Relaxed point defects in Hf5Ge4 (Pnma)

Each is one defect in a periodic cell, named by the atoms that it adds and removes. Nearby atoms may have rearranged, and its site needn't be the most stable one. Unless it was free, the lattice is the bulk crystal's, which may come from another functional.

One interstitial He atom (Ge32HeHf40), relaxed in r2SCAN with the lattice free:
73
Lattice="-7.0367 -0.0183 7.0998 -7 13.4011 0.0019 -14.0308 26.7841 -14.2265" pbc="T T T"
Hf -17.398 32.235 -12.985
Ge -21.446 36.866 -11.495
Ge -18.928 34.066 -10.921
Hf -16.207 30.173 -10.697
Ge -16.066 27.359 -10.454
Ge -23.324 36.851 -9.65
Hf -18.42 28.473 -9.487
Hf -18.529 31.849 -9.514
Hf -14.148 25.523 -9.428
Hf -21.167 34.782 -9.434
Hf -17.704 25.526 -8.384
Hf -14.992 28.48 -8.298
Hf -22.04 31.818 -8.328
Ge -12.788 23.451 -8.161
Ge -17.093 30.198 -7.914
Ge -12.628 19.539 -7.375
Hf -15.334 23.451 -7.153
Ge -19.464 27.432 -7.21
Hf -19.721 30.145 -7.11
Ge -15.435 26.26 -6.881
Ge -22.428 34.041 -6.903
Ge -17.961 23.459 -6.333
Ge -22.274 30.156 -6.087
Hf -12.998 21.746 -5.964
Hf -20.089 25.159 -5.989
Hf -10.378 18.849 -5.858
Hf -17.303 28.155 -5.809
Hf -13.9 18.821 -4.83
Hf -16.562 21.743 -4.785
Hf -20.862 28.116 -4.804
Hf -16.531 25.135 -4.744
Ge -11.744 16.792 -4.589
Ge -14.43 23.411 -4.424
Ge -11.907 20.673 -3.811
Ge -18.953 26.238 -3.822
Hf -9.182 16.765 -3.57
Hf -18.866 23.449 -3.573
Ge -9.148 13.968 -3.317
Ge -16.146 19.55 -3.34
Ge -13.628 16.768 -2.764
Ge -16.342 23.403 -2.546
Hf -7.266 11.905 -2.383
Hf -11.53 15.067 -2.401
Hf -11.51 18.469 -2.384
Hf -14.152 21.394 -2.321
Hf -10.676 12.11 -1.293
Hf -17.681 21.358 -1.273
Hf -15.026 18.47 -1.207
Hf -8.021 15.085 -1.116
Ge -5.765 10.042 -1.038
Ge -10.113 16.777 -0.817
Ge -5.612 6.167 -0.252
Ge -12.606 13.96 -0.259
Hf -8.328 10.046 -0.042
Hf -12.72 16.762 0.006
Ge -8.446 12.839 0.206
Ge -15.424 20.663 0.228
Ge -10.938 10.056 0.782
Ge -15.258 16.797 1.01
Hf -6.011 8.375 1.174
Hf -13.053 11.748 1.154
Hf -10.353 14.717 1.231
Hf -13.915 14.706 2.21
Hf -6.878 5.427 2.296
Hf -9.522 8.366 2.36
Hf -9.546 11.774 2.367
Ge -4.726 3.372 2.504
Ge -11.965 12.856 3.317
Hf -11.851 10.048 3.552
Ge -9.13 6.152 3.777
Ge -6.59 3.315 4.355
He -13.777 13.77 4.958
Hf -10.654 7.985 5.837

One interstitial F atom (FGe32Hf40), relaxed in r2SCAN with the lattice free:
73
Lattice="7.0301 -0.0353 7.0986 -6.9861 -13.4244 0.0236 13.9989 26.86 -14.2708" pbc="T T T"
Hf 10.627 18.913 -12.991
Hf 11.528 21.815 -11.887
Ge 9.269 16.826 -11.73
Ge 13.643 23.532 -11.526
Ge 9.157 12.901 -10.935
Hf 11.792 16.796 -10.717
Ge 11.913 19.604 -10.462
Hf 9.489 15.111 -9.491
Hf 13.906 21.434 -9.453
Hf 6.913 12.178 -9.436
Hf 10.44 12.163 -8.381
Hf 12.92 15.113 -8.339
Hf 13.011 18.488 -8.339
Ge 8.299 10.085 -8.17
Ge 10.866 16.825 -7.941
Ge 8.377 13.976 -7.378
Ge 15.421 19.597 -7.407
Hf 5.749 10.065 -7.147
Hf 15.321 16.768 -7.144
Ge 5.633 7.268 -6.879
Ge 12.694 12.87 -6.899
Ge 10.189 10.049 -6.339
Ge 12.756 16.802 -6.121
Hf 3.639 5.442 -5.853
Hf 8.055 8.375 -5.949
Hf 8.126 11.753 -5.912
Hf 10.642 14.709 -5.925
Hf 14.196 14.761 -4.876
Hf 7.161 5.421 -4.831
Hf 11.548 11.768 -4.764
Hf 4.543 8.37 -4.733
Ge 2.267 3.36 -4.603
Ge 6.64 10.084 -4.378
Ge 9.146 7.26 -3.818
Ge 2.159 -0.545 -3.742
Hf 4.797 3.359 -3.567
Hf 9.263 10.05 -3.559
Ge 12.029 14.032 -3.498
Ge 4.925 6.164 -3.321
Ge 7.419 3.358 -2.756
Ge 11.817 10.033 -2.559
Hf 2.51 1.681 -2.362
Hf 9.531 5.059 -2.389
Hf -0.095 -1.267 -2.277
Hf 6.904 8.005 -2.32
Hf 10.424 7.976 -1.285
Hf 3.414 -1.477 -1.185
Hf 5.99 1.649 -1.195
Hf 6.035 5.077 -1.184
Ge 1.279 -3.371 -1.033
F 3.822 0.62 -0.935
Ge 3.892 3.477 -0.802
Ge 8.446 6.156 -0.253
Ge 1.162 0.607 -0.234
Hf -1.252 -3.33 -0.011
Hf 8.299 3.34 0.009
Ge -1.387 -6.142 0.246
Ge 5.868 -0.63 0.264
Ge 3.17 -3.43 0.828
Ge 5.748 3.331 1.025
Hf 1.019 -5.07 1.198
Hf 1.109 -1.653 1.163
Hf 3.549 1.263 1.305
Hf 0.148 -8.012 2.302
Hf 4.556 -1.668 2.326
Hf 7.161 1.269 2.284
Ge 2.141 -6.165 3.312
Hf 2.26 -3.356 3.567
Ge 4.894 0.541 3.763
Ge 0.414 -10.091 4.375
Ge 4.795 -3.355 4.582
Hf 2.516 -8.37 4.722
Hf 3.416 -5.435 5.846

One interstitial Cl atom (ClGe32Hf40), relaxed in r2SCAN with the lattice free:
73
Lattice="7.0267 -0.0551 7.0934 -6.8635 -13.4378 -0.0572 13.7795 26.7885 -14.1243" pbc="T T T"
Hf 10.496 18.8 -12.919
Hf 11.398 21.686 -11.848
Ge 8.996 16.902 -11.562
Ge 13.509 23.417 -11.462
Ge 9.146 12.818 -10.933
Hf 11.598 16.748 -10.593
Ge 11.736 19.524 -10.37
Hf 6.916 12.092 -9.454
Hf 9.308 15.051 -9.425
Hf 13.781 21.316 -9.356
Hf 10.384 12.058 -8.385
Hf 12.713 15.055 -8.263
Ge 8.28 9.985 -8.167
Hf 12.829 18.417 -8.238
Ge 10.667 16.768 -7.839
Ge 8.258 13.897 -7.31
Ge 15.263 19.516 -7.313
Hf 5.729 9.981 -7.138
Hf 15.114 16.708 -7.034
Ge 5.573 7.193 -6.871
Ge 12.594 12.78 -6.868
Ge 10.179 9.916 -6.341
Ge 12.553 16.722 -6.002
Hf 8.013 8.277 -5.935
Hf 8.163 11.641 -5.87
Hf 3.57 5.382 -5.829
Hf 10.461 14.643 -5.806
Hf 7.078 5.362 -4.807
Hf 4.494 8.339 -4.735
Hf 11.517 11.627 -4.749
Hf 13.996 14.66 -4.741
Ge 2.188 3.309 -4.57
Ge 6.613 10.022 -4.36
Ge 2.252 -0.62 -3.775
Ge 9.11 7.168 -3.797
Hf 9.245 9.936 -3.571
Hf 4.709 3.278 -3.519
Ge 11.809 13.883 -3.377
Ge 4.845 6.126 -3.304
Ge 7.335 3.284 -2.712
Ge 11.872 9.791 -2.609
Hf -0.047 -1.275 -2.31
Hf 2.376 1.624 -2.324
Hf 9.448 5.006 -2.316
Hf 6.861 7.942 -2.302
Hf 3.607 -1.763 -1.481
Hf 5.923 1.546 -1.165
Hf 5.959 5.009 -1.179
Hf 10.335 7.927 -1.244
Ge 1.356 -3.415 -1.113
Ge 3.79 3.464 -0.784
Cl 3.742 0.461 -0.618
Ge 0.978 0.651 -0.169
Ge 8.353 6.104 -0.21
Hf -1.171 -3.352 -0.079
Hf 8.231 3.251 0.031
Ge -1.29 -6.198 0.159
Ge 6.104 -0.799 0.164
Ge 3.249 -3.431 0.775
Hf 1.107 -5.106 1.132
Hf 1.131 -1.678 1.112
Ge 5.679 3.268 1.067
Hf 3.376 1.529 1.532
Hf 0.193 -8.058 2.239
Hf 4.691 -1.69 2.281
Hf 7.111 1.163 2.274
Ge 2.216 -6.214 3.241
Hf 2.342 -3.379 3.492
Ge 4.827 0.523 3.774
Ge 0.445 -10.112 4.314
Ge 4.875 -3.389 4.507
Hf 2.552 -8.414 4.664
Hf 3.491 -5.471 5.772
